Relaxed crystal structures

Cu5Ga3Te6I2 (I-43m), relaxed in r2SCAN+rVV10:
{"group": "I-43m", "cell": {"a": 11.984}, "sites": [["Ga", "12d", 0.25, 0.5, 0], ["Cu", "12e", 0.2598, 0, 0], ["Cu", "8c", 0.2467, 0.2467, 0.2467], ["I", "8c", 0.1211, 0.1211, 0.1211], ["Te", "24g", 0.3723, 0.3723, 0.1308]]}

NaGa3Te5 (P213), relaxed in r2SCAN+rVV10:
{"group": "P2_13", "cell": {"a": 10.26}, "sites": [["Na", "4a", 0.3646, 0.3646, 0.3646], ["Ga", "12b", 0.2871, 0.9582, 0.1109], ["Te", "4a", 0.0517, 0.0517, 0.0517], ["Te", "4a", 0.6906, 0.6906, 0.6906], ["Te", "12b", 0.1141, 0.2162, 0.4556]]}

LiGa3Te5 (P213), relaxed in r2SCAN+rVV10:
{"group": "P2_13", "cell": {"a": 10.168}, "sites": [["Li", "4a", 0.3437, 0.3437, 0.3437], ["Ga", "12b", 0.2881, 0.9587, 0.1131], ["Te", "4a", 0.0521, 0.0521, 0.0521], ["Te", "4a", 0.6874, 0.6874, 0.6874], ["Te", "12b", 0.115, 0.2196, 0.4583]]}

AgGa3Te5 (P213), relaxed in r2SCAN+rVV10:
{"group": "P2_13", "cell": {"a": 10.357}, "sites": [["Ag", "4a", 0.5446, 0.5446, 0.5446], ["Ga", "12b", 0.2836, 0.9601, 0.1155], ["Te", "4a", 0.0496, 0.0496, 0.0496], ["Te", "4a", 0.6991, 0.6991, 0.6991], ["Te", "12b", 0.1364, 0.2179, 0.4411]]}

Ga4Si9P10Te3 (Pm-3), relaxed in r2SCAN+rVV10:
{"group": "Pm-3", "cell": {"a": 10.013}, "sites": [["Ga", "8i", 0.1866, 0.1866, 0.1866], ["P", "8i", 0.3206, 0.3206, 0.3206], ["P", "12j", 0, 0.3101, 0.1119], ["Si", "12k", 0.5, 0.3834, 0.1918], ["Si", "6f", 0.2451, 0, 0.5], ["Te", "6g", 0.2795, 0.5, 0]]}

Ga4Ge9P10Te3 (Pm-3), relaxed in r2SCAN+rVV10:
{"group": "Pm-3", "cell": {"a": 10.236}, "sites": [["Ga", "8i", 0.1847, 0.1847, 0.1847], ["P", "8i", 0.3165, 0.3165, 0.3165], ["P", "12j", 0, 0.3018, 0.1086], ["Ge", "12k", 0.5, 0.3804, 0.1911], ["Ge", "6f", 0.2324, 0, 0.5], ["Te", "6g", 0.2716, 0.5, 0]]}

Ge17P6Te3 (R-3c), relaxed in r2SCAN+rVV10:
{"group": "R-3c", "cell": {"a": 14.54, "c": 18.253}, "sites": [["Ge", "12c", 0, 0, 0.1843], ["Ge", "18e", 0.2553, 0, 0.25], ["Ge", "36f", 0.0414, 0.1753, 0.3564], ["Ge", "36f", 0.0914, 0.5355, 0.7293], ["P", "36f", 0.0528, 0.2387, 0.9414], ["Te", "18e", 0.752, 0, 0.25]]}

Ga4Si7P12Te4 (P-43n), relaxed in r2SCAN+rVV10:
{"group": "P-43n", "cell": {"a": 10.058}, "sites": [["Ga", "8e", 0.1873, 0.1873, 0.1873], ["Si", "8e", 0.3224, 0.3224, 0.3224], ["P", "24i", 0.9996, 0.3077, 0.1159], ["Si", "6d", 0.25, 0, 0.5], ["Te", "6c", 0.25, 0.5, 0], ["Te", "2a", 0, 0, 0]]}

Ga4Si9P10Te3 (P42/mmc), relaxed in r2SCAN+rVV10:
{"group": "P4_2/mmc", "cell": {"a": 10.043, "c": 9.96}, "sites": [["P", "16r", 0.1877, 0.3122, 0.1827], ["P", "4k", 0.2533, 0.5, 0.5], ["Si", "2e", 0, 0, 0.25], ["Si", "8o", 0, 0.1887, 0.1167], ["Ga", "8p", 0.5, 0.1177, 0.1896], ["Si", "8q", 0.3138, 0.3818, 0], ["Te", "4j", 0.2323, 0, 0], ["Te", "2f", 0.5, 0.5, 0.25]]}

Zn3Ga10As4Te12 (P-43n), relaxed in r2SCAN+rVV10:
{"group": "P-43n", "cell": {"a": 11.71}, "sites": [["Zn", "6c", 0.25, 0.5, 0], ["Ga", "12f", 0.2395, 0, 0], ["Ga", "8e", 0.2482, 0.2482, 0.2482], ["As", "8e", 0.1242, 0.1242, 0.1242], ["Te", "24i", 0.3868, 0.3668, 0.1183]]}

Ba3GaTe4Br (I4/mcm), relaxed in PBEsol:
{"group": "I4/mcm", "cell": {"a": 8.854, "c": 15.762}, "sites": [["Ba", "4a", 0, 0, 0.25], ["Ba", "8h", 0.6519, 0.1519, 0], ["Ga", "4b", 0, 0.5, 0.25], ["Br", "4c", 0, 0, 0], ["Te", "16l", 0.1601, 0.6601, 0.1462]]}

Ba3GaTe4Cl (I4/mcm), relaxed in r2SCAN+rVV10:
{"group": "I4/mcm", "cell": {"a": 8.841, "c": 16.028}, "sites": [["Ba", "4a", 0, 0, 0.25], ["Ba", "8h", 0.655, 0.155, 0], ["Ga", "4b", 0, 0.5, 0.25], ["Cl", "4c", 0, 0, 0], ["Te", "16l", 0.1593, 0.6593, 0.1469]]}

CuGa3Te5 (P213), relaxed in r2SCAN+rVV10:
{"group": "P2_13", "cell": {"a": 10.183}, "sites": [["Cu", "4a", 0.2719, 0.2719, 0.2719], ["Ga", "12b", 0.2881, 0.956, 0.1121], ["Te", "4a", 0.0522, 0.0522, 0.0522], ["Te", "4a", 0.6873, 0.6873, 0.6873], ["Te", "12b", 0.1156, 0.2227, 0.4553]]}
